Relaxed point defects in CaPaSb2 (R-3m)

Each is one defect in a periodic cell, named by the atoms that it adds and removes. Nearby atoms may have rearranged, and its site needn't be the most stable one. Unless it was free, the lattice is the bulk crystal's, which may come from another functional.

One Ca vacancy (Ca11Pa12Sb24), relaxed in r2SCAN:
47
Lattice="0 15.607 0.0023 6.7571 14.3053 -7.3298 -6.7571 14.3053 -7.3298" pbc="T T T"
Sb 0 26.022 -12.707
Sb 0 33.81 -12.749
Pa 0 23.423 -10.989
Pa -2.24 27.323 -11.021
Pa 2.24 27.323 -11.021
Pa 0 31.193 -11.025
Pa -2.254 35.111 -10.995
Pa 2.254 35.111 -10.995
Sb -4.492 28.608 -9.289
Sb 4.492 28.608 -9.289
Sb -4.508 20.803 -9.244
Sb 0 20.809 -9.243
Sb 4.508 20.803 -9.244
Sb -2.26 24.727 -9.243
Sb 2.26 24.727 -9.243
Sb 0 28.613 -9.249
Sb -2.249 32.507 -9.249
Sb 2.249 32.507 -9.249
Ca -2.291 14.305 -7.33
Ca 2.291 14.305 -7.33
Ca -4.524 18.161 -7.33
Ca 0 18.199 -7.329
Ca 4.524 18.161 -7.33
Ca -2.258 22.109 -7.328
Ca 2.258 22.109 -7.328
Ca 0 26.019 -7.327
Ca -4.524 26.057 -7.327
Ca 4.524 26.057 -7.327
Sb -2.25 11.711 -5.408
Sb 2.25 11.711 -5.408
Sb -4.492 15.609 -5.368
Sb 0 15.605 -5.408
Sb 4.492 15.609 -5.368
Sb -2.26 19.491 -5.414
Sb 2.26 19.491 -5.414
Sb -4.508 23.415 -5.413
Sb 0 23.409 -5.414
Sb 4.508 23.415 -5.413
Pa -2.254 9.107 -3.662
Pa 2.254 9.107 -3.662
Pa 0 20.795 -3.668
Pa 0 13.025 -3.632
Pa -2.24 16.895 -3.636
Pa 2.24 16.895 -3.636
Sb 0 18.196 -1.95
Sb 0 10.408 -1.908
Ca 0 7.804 0.001

One Pa vacancy (Ca12Pa11Sb24, net moment 2.8 μB), relaxed in r2SCAN:
47
Lattice="0 15.607 0.0023 6.7571 14.3053 -7.3298 -6.7571 14.3053 -7.3298" pbc="T T T"
Ca 0 36.417 -14.656
Sb 0 33.802 -12.757
Sb 0 26.069 -12.669
Pa 0 23.403 -10.994
Pa -2.334 27.311 -10.994
Pa 2.334 27.311 -10.994
Pa 0 31.22 -10.995
Pa -2.254 35.112 -10.994
Pa 2.254 35.112 -10.994
Sb -4.497 20.819 -9.258
Sb 4.497 20.819 -9.258
Sb -2.254 24.75 -9.255
Sb 2.254 24.75 -9.255
Sb -4.405 28.648 -9.282
Sb 0 28.555 -9.319
Sb 4.405 28.648 -9.282
Sb -2.268 32.497 -9.267
Sb 2.268 32.497 -9.267
Sb 0 20.819 -9.235
Ca -4.57 26.04 -7.37
Ca 4.57 26.04 -7.37
Ca -2.186 14.277 -7.286
Ca 2.186 14.277 -7.286
Ca -4.499 18.195 -7.337
Ca 0 18.203 -7.332
Ca 4.499 18.195 -7.337
Ca -2.258 22.12 -7.322
Ca 2.258 22.12 -7.322
Ca 0 26.076 -7.241
Sb -2.352 11.672 -5.377
Sb 2.352 11.672 -5.377
Sb -4.502 15.567 -5.401
Sb 4.502 15.567 -5.401
Sb 0 15.687 -5.386
Sb -2.259 19.495 -5.403
Sb 2.259 19.495 -5.403
Sb -4.489 23.424 -5.387
Sb 0 23.43 -5.399
Sb 4.489 23.424 -5.387
Pa -2.221 9.161 -3.652
Pa 2.221 9.161 -3.652
Pa -2.222 16.852 -3.676
Pa 2.222 16.852 -3.676
Pa 0 20.807 -3.663
Sb 0 10.325 -1.936
Sb 0 18.185 -1.927
Ca 0 15.543 -0.083

One Sb vacancy (Ca12Pa12Sb23, net moment 0.1 μB), relaxed in r2SCAN:
47
Lattice="0 15.607 0.0023 6.7571 14.3053 -7.3298 -6.7571 14.3053 -7.3298" pbc="T T T"
Sb 0 26.007 -12.78
Sb 0 33.794 -12.753
Pa -2.261 27.293 -11.055
Pa 2.261 27.293 -11.055
Pa 0 23.402 -11.01
Pa 0 31.245 -11.007
Pa -2.258 35.109 -10.995
Pa 2.258 35.109 -10.995
Sb -4.505 20.813 -9.239
Sb 0 20.807 -9.245
Sb 4.505 20.813 -9.239
Sb -2.234 24.741 -9.248
Sb 2.234 24.741 -9.248
Sb -4.465 28.605 -9.245
Sb 4.465 28.605 -9.245
Sb -2.247 32.491 -9.23
Sb 2.247 32.491 -9.23
Ca -2.272 14.334 -7.316
Ca 2.272 14.334 -7.316
Ca -4.502 18.21 -7.343
Ca 0 18.209 -7.334
Ca 4.502 18.21 -7.343
Ca -2.249 22.109 -7.336
Ca 2.249 22.109 -7.336
Ca -4.498 26 -7.346
Ca 0 25.966 -7.31
Ca 4.498 26 -7.346
Sb -2.244 11.718 -5.454
Sb 2.244 11.718 -5.454
Sb -4.522 15.603 -5.421
Sb 0 15.591 -5.443
Sb 4.522 15.603 -5.421
Sb -2.253 19.503 -5.43
Sb 2.253 19.503 -5.43
Sb -4.501 23.405 -5.428
Sb 0 23.408 -5.421
Sb 4.501 23.405 -5.428
Pa -2.253 9.1 -3.665
Pa 2.253 9.1 -3.665
Pa 0 13.01 -3.658
Pa -2.255 16.906 -3.671
Pa 2.255 16.906 -3.671
Pa 0 20.799 -3.665
Sb 0 10.408 -1.91
Sb 0 18.198 -1.909
Ca 0 7.799 0
Ca 0 15.599 -0.022
